Relaxed structures: amorphous Fe63B14Co13Ti10

A learned potential made each cell by melting and quenching, and DFT then relaxed it at 0 K.

A cell of the glass, with its volume free (B13Co13Fe62Ti10), relaxed in r2SCAN:
98
Lattice="10.363 0 0 0 10.363 0 0 0 10.363" pbc="T T T"
Co 0.436 4.547 0.111
Fe 0.301 7.154 0.508
Co 8.337 3.669 0.641
Fe 4.781 3.56 0.725
Fe 6.702 9.97 0.656
Co 3.079 9.704 0.777
B 1.973 5.875 0.874
Fe 8.753 8.373 0.952
Fe 6.556 2.053 1.149
Co 4.18 5.959 1.08
Co 8.489 5.973 1.143
Fe 8.913 0.536 1.346
B 4.019 7.921 1.442
Ti 2.335 3.526 1.573
Fe 1.216 0.734 1.785
Ti 4.084 1.217 1.897
Ti 6.497 7.634 1.898
Fe 0.357 5.525 2.229
Ti 10.165 2.817 2.295
Fe 2.184 7.624 2.342
Fe 6.573 5.034 2.418
B 4.44 4.614 2.624
Fe 0.065 8.889 2.58
Co 4.759 9.302 2.614
B 8.222 9.284 2.779
Fe 6.663 0.406 2.852
Fe 7.903 2.641 2.893
Co 2.61 5.448 3.069
Fe 5.447 2.855 3.222
Fe 8.682 7.234 3.17
Fe 2.563 9.824 3.29
Fe 4.664 6.923 3.375
Fe 8.892 4.827 3.533
Fe 9.14 0.632 3.77
Fe 1.685 1.707 3.994
B 0.687 10.258 3.965
Fe 3.329 3.44 4.183
Fe 0.947 4.076 4.208
Fe 4.532 0.736 4.363
Fe 0.362 6.543 4.414
Fe 6.523 8.95 4.471
Co 4.954 5.069 4.649
Fe 7.042 3.963 4.717
Co 3.97 8.713 4.833
Fe 6.825 1.527 4.899
Fe 7.257 6.483 4.95
Fe 9.348 2.694 5.018
Co 2.849 6.478 5.056
Fe 1.492 8.563 5.073
Ti 9.262 8.875 5.068
B 3.242 1.902 5.5
Fe 0.238 0.552 5.931
Fe 5.041 2.819 5.87
Fe 2.669 0.027 6.113
Fe 5.275 7.153 6.094
Co 1.518 2.583 6.213
Fe 8.697 4.79 6.278
B 7.658 2.917 6.43
Co 0.711 4.9 6.373
B 1.373 6.901 6.393
Fe 8.107 0.645 6.52
Fe 5.317 10.216 6.59
Fe 9.644 7.009 6.696
Fe 6.066 4.719 6.809
Ti 3.312 4.813 6.818
Fe 7.492 8.609 6.804
Fe 3.214 7.813 7.083
Fe 9.639 2.443 7.461
Fe 1.048 8.823 7.51
Fe 3.565 1.877 7.582
Fe 6.336 1.988 7.679
Fe 7.251 6.463 7.691
B 9.989 4.51 8.003
B 5.562 8.238 7.959
Fe 1.332 0.92 8.104
Fe 9.511 10.206 8.118
Fe 7.711 3.92 8.377
Fe 1.461 3.429 8.473
Fe 4.753 3.626 8.63
Ti 1.216 6.235 8.614
Fe 4.647 6.456 8.642
Ti 3.482 9.781 8.635
Fe 6.688 9.914 8.56
Fe 9.299 7.98 8.799
B 9.537 3.476 9.314
Fe 8.956 5.715 9.282
Ti 8.107 1.516 9.468
Co 7.106 7.734 9.618
Fe 5.185 1.226 9.711
B 6.423 3.096 9.74
Fe 3.055 4.786 9.74
B 8.426 9.623 9.823
Fe 2.683 1.659 10.024
Fe 6.335 5.321 10.066
Fe 2.69 7.568 10.079
Ti 0.7 9.603 10.117
Fe 0.252 1.922 10.175
Fe 5.024 8.494 10.151

A cell of the glass, with its volume free (B15Co13Fe64Ti10), relaxed in r2SCAN:
102
Lattice="10.4567 0 0 0 10.4567 0 0 0 10.4567" pbc="T T T"
Co 6.671 8.26 0.112
B 4.766 9.562 0.095
Fe 1.521 4.078 0.2
Fe 6.527 4.579 0.19
Fe 1.609 1.242 0.32
Co 5.582 2.538 0.835
Ti 8.846 4.53 0.807
Fe 0.087 9.239 0.878
Fe 2.583 9.434 0.929
Fe 1.47 7.162 1.009
Fe 9.081 7.365 1.033
Fe 9.312 0.739 1.317
B 8.332 9.344 1.35
Fe 6.565 0.14 1.422
Fe 5.299 6.343 1.366
Fe 4.125 0.636 1.501
Co 2.973 5.47 1.547
B 7.351 6.321 1.505
B 4.858 4.283 1.644
B 5.137 8.765 1.557
Fe 0 2.744 1.683
Fe 3.126 2.914 1.723
Fe 7.762 2.389 2.028
Fe 0.244 5.399 1.973
Fe 6.995 8.308 2.571
Ti 1.32 0.825 2.662
Fe 6.743 4.485 2.692
B 0.018 7.33 2.688
Fe 3.848 7.666 2.805
B 3.144 9.788 2.933
Fe 1.432 8.717 2.985
Fe 5.168 2.433 3.189
Fe 1.451 3.846 3.22
Fe 8.732 6.278 3.193
Fe 9.46 9.17 3.157
Co 9.261 3.883 3.423
Co 4.113 4.71 3.483
Fe 5.105 9.845 3.478
Fe 7.609 0.356 3.593
Fe 1.911 6.357 3.611
B 3.122 2.92 3.879
Ti 6.164 6.459 3.897
Fe 9.702 1.576 4.104
Fe 3.388 0.905 4.255
Fe 7.393 2.783 4.359
B 4.965 8.232 4.694
Fe 0.165 7.744 4.923
Fe 0.983 10.364 4.852
Fe 0.086 5.143 4.959
Co 6.837 8.963 4.994
Co 3.914 6.524 5.139
Ti 2.732 8.67 5.087
Fe 5.931 1.035 5.168
Fe 1.438 2.411 5.237
Fe 8.021 4.893 5.28
Co 2.599 4.505 5.372
Fe 5.614 4.587 5.453
Fe 8.293 7.257 5.458
B 8.095 1.356 5.63
Ti 9.146 9.799 5.625
Ti 4.185 2.682 5.907
Fe 9.529 3.097 6.191
Fe 4.752 9.678 6.224
Co 1.754 6.55 6.321
Fe 5.68 7.317 6.508
Fe 2.786 0.473 6.73
Fe 6.978 2.76 6.682
Fe 0.551 1.107 7.043
B 9.701 8.063 7.009
Co 1.05 9.027 7.084
Fe 6.984 10.414 7.073
Fe 3.977 5.236 7.204
Fe 9.357 5.979 7.267
Fe 0.846 4.56 7.422
Co 6.873 5.485 7.363
Fe 3.441 7.879 7.622
Fe 4.926 1.211 7.691
Fe 8.827 1.308 7.75
Fe 7.643 8.059 7.765
B 9.468 9.664 7.808
Fe 2.659 3.111 7.918
B 0.611 6.999 7.92
B 6.942 1.601 8.401
Fe 8.439 3.985 8.446
Ti 5.558 3.527 8.523
Fe 5.465 8.979 8.565
B 1.96 1.319 8.653
Fe 5.358 6.431 8.938
Ti 2.455 5.88 9.063
Fe 3.257 10.109 9.08
Fe 9.687 8.01 9.152
Fe 0.414 10.419 9.205
Ti 10.396 2.606 9.288
Fe 1.609 8.252 9.317
Fe 10.378 5.717 9.609
Fe 7.847 6.311 9.56
Ti 8.158 10.225 9.623
Fe 5.714 0.717 9.766
Fe 3.628 2.116 9.822
Co 7.776 2.259 10.122
Co 4.111 4.471 10.165
Fe 3.893 7.66 10.383

A cell of the glass, with its volume free (B13Co13Fe62Ti10), relaxed in r2SCAN:
98
Lattice="10.3621 0 0 0 10.3621 0 0 0 10.3621" pbc="T T T"
Fe 6.964 5.335 0.499
Fe 2.823 6.175 0.517
Fe 9.027 7.612 0.493
Co 7.553 9.611 0.535
Fe 3.349 10.283 0.533
Fe 1.069 1.014 0.568
Ti 1.119 8.619 0.624
Fe 0.15 3.233 0.741
Fe 8.88 1.329 0.825
Ti 6.397 3.008 1.031
Co 5.108 8.717 1.009
Co 5.795 0.702 1.096
Fe 9.289 5.358 1.158
B 1.276 4.852 1.339
Fe 3.671 1.951 1.644
Co 4.964 6.436 1.656
Co 4.308 4.194 1.872
Fe 0.682 6.73 1.945
Fe 8.459 3.265 2.195
Fe 7.143 7.491 2.205
Fe 3.041 8.105 2.198
Fe 9.5 9.606 2.23
B 6.476 9.508 2.282
Fe 1.785 3.057 2.501
Fe 1.835 10.328 2.524
Fe 7.502 1.018 2.85
Fe 10.242 1.575 3.037
Fe 2.574 5.478 2.957
B 0.988 8.477 2.992
Fe 10.342 4.569 3.143
Fe 7.446 5.211 3.119
Ti 4.611 0.13 3.282
Fe 9.21 7.379 3.351
Co 5.184 8.157 3.516
Fe 5.967 2.989 3.714
B 3.533 7.063 3.902
Fe 7.48 9.219 4.02
Fe 5.019 5.54 4.105
Fe 3.496 3.476 4.172
Fe 2.403 1.221 4.339
Fe 0.907 6.888 4.443
Co 2.648 8.898 4.46
Fe 8.571 2.973 4.59
Fe 0.401 9.603 4.642
Co 8.859 0.448 4.861
B 4.444 1.712 5.03
Fe 9.214 5.556 5.03
Fe 6.908 7.136 4.985
Fe 6.453 1.038 5.147
Fe 1.198 4.11 5.183
B 5.798 9.062 5.312
Fe 2.744 5.934 5.443
Fe 6.98 4.767 5.477
Ti 0.271 1.817 5.807
Fe 4.233 7.721 5.787
Co 9.29 7.937 5.895
Fe 5.095 3.44 5.958
B 7.056 2.855 6.059
Fe 4.247 10.237 6.098
B 3.164 4.222 6.325
Fe 2.962 2.201 6.372
Co 7.381 9.64 6.507
Fe 1.862 0.046 6.572
Fe 1.518 8.033 6.581
Fe 9.085 3.798 6.927
Co 0.224 5.744 6.938
Fe 8.166 1.546 7.046
Fe 5.095 5.651 6.964
Co 7.818 6.321 7.005
Fe 9.824 9.921 7.116
Fe 5.495 1.561 7.387
Fe 5.912 7.955 7.353
Fe 1.411 3.615 7.688
Fe 3.47 8.871 7.948
Ti 2.714 5.81 8.041
Fe 3.933 3.542 8.123
Ti 6.637 3.838 8.207
B 8.105 10.318 8.349
Fe 8.033 8.278 8.417
Ti 0.003 7.658 8.491
B 6.418 6.144 8.635
Ti 2.954 1.233 8.678
Ti 10.238 1.771 8.745
B 10.121 4.287 8.659
Fe 1.43 9.701 8.81
Fe 8.599 5.719 9.065
Ti 5.606 9.867 9.076
Fe 4.525 7.109 9.226
B 2.244 7.628 9.252
Fe 7.236 1.458 9.392
Co 4.807 2.173 9.8
Fe 8.526 3.466 9.825
Fe 4.81 4.866 9.842
Fe 0.717 5.685 9.803
Fe 9.583 9.843 9.767
Fe 6.687 7.524 10.116
Fe 2.501 3.642 10.234
B 3.344 8.318 10.361

A cell of the glass, with its volume free (B15Co13Fe64Ti10), relaxed in r2SCAN:
102
Lattice="10.4884 0 0 0 10.4884 0 0 0 10.4884" pbc="T T T"
Co 9.52 5.845 0.046
Fe 5.048 7.674 0.241
Fe 7.427 1.455 0.456
Fe 8.326 3.562 0.464
Co 0.503 2.766 0.777
Fe 9.403 8.147 0.76
Ti 6.196 9.792 0.793
Fe 4.84 1.49 0.864
Fe 7.246 5.709 1.036
Fe 3.364 9.963 1.193
Co 4.619 5.332 1.263
Fe 2.952 7.151 1.268
Ti 10.232 0.377 1.504
B 4.137 3.372 1.706
Fe 6.352 3.47 1.907
Fe 1.196 8.897 1.859
Fe 2.482 1.79 2.002
Fe 2.095 4.216 2.019
B 8.984 6.522 1.963
B 4.678 8.515 2.016
Fe 0.604 6.488 2.097
Fe 9.74 4.428 2.266
B 6.503 1.276 2.354
Fe 7.097 7.671 2.368
Co 7.941 10.091 2.38
Fe 8.625 2.075 2.617
B 6.076 5.547 2.66
Fe 9.489 8.37 3.082
Fe 4.652 1.995 3.216
Co 3.097 8.618 3.274
Fe 5.251 10.088 3.268
Fe 2.78 6.023 3.433
Co 5.017 7.122 3.383
Fe 0.382 2.462 3.486
Fe 4.569 4.502 3.543
Ti 2.344 0.383 4.135
Fe 9.893 10.465 4.053
Ti 6.895 3.153 4.157
Fe 0.809 4.956 4.168
Fe 7.148 0.677 4.304
Fe 2.624 3.222 4.29
Ti 9.081 6.263 4.291
Co 6.79 5.636 4.492
Ti 1.253 7.979 4.697
B 8.97 1.814 4.79
B 3.506 7.29 4.841
Ti 7.129 8.59 4.766
Fe 9.279 3.829 5.029
Fe 4.346 9.129 5.304
Fe 4.642 1.313 5.393
Fe 0.508 1.547 5.749
Co 2.772 5.447 5.727
Fe 5.184 6.479 5.846
Fe 4.73 3.866 5.875
Fe 9.533 8.433 5.92
B 0.512 9.955 5.862
Co 8.697 0.206 6.041
Co 6.935 2.079 6.314
Fe 0.164 6.35 6.281
Fe 2.793 2.324 6.468
Fe 7.149 4.385 6.474
Fe 6.109 10.371 6.479
Ti 0.891 3.962 6.668
B 5.823 8.326 6.748
Fe 7.511 6.765 6.789
Fe 3.269 7.703 6.878
Fe 9.225 2.39 7.148
Ti 2.47 10.467 7.168
Fe 9.151 5.001 7.396
B 3.898 5.782 7.415
Fe 1.059 8.51 7.502
Fe 7.789 8.959 7.525
B 4.456 9.218 7.608
Co 10.123 10.405 7.831
Fe 5.056 2.209 7.866
Fe 1.873 6.221 7.976
Fe 3.136 3.983 8.112
Fe 5.527 4.797 8.088
Fe 7.631 0.771 8.25
Fe 1.013 2.073 8.359
Fe 5.338 7.201 8.379
B 3.056 1.858 8.515
Ti 9.538 7.571 8.54
Fe 7.459 3.036 8.698
B 0.162 5.554 8.738
Fe 6.013 9.606 8.855
Fe 7.612 5.359 9.11
Fe 9.934 3.749 9.235
Co 4.127 0.311 9.272
Fe 3.067 8.612 9.343
B 5.98 1.286 9.561
Fe 3.605 5.86 9.606
Fe 9.549 1.499 9.706
Co 0.616 9.488 9.776
Fe 7.324 7.631 9.876
Fe 8.564 9.818 9.892
B 5.768 5.835 9.987
Fe 1.109 7.213 10.099
Fe 1.954 0.853 10.187
Fe 5.62 3.668 10.198
Fe 1.465 4.793 10.221
Fe 3.112 3.02 10.345
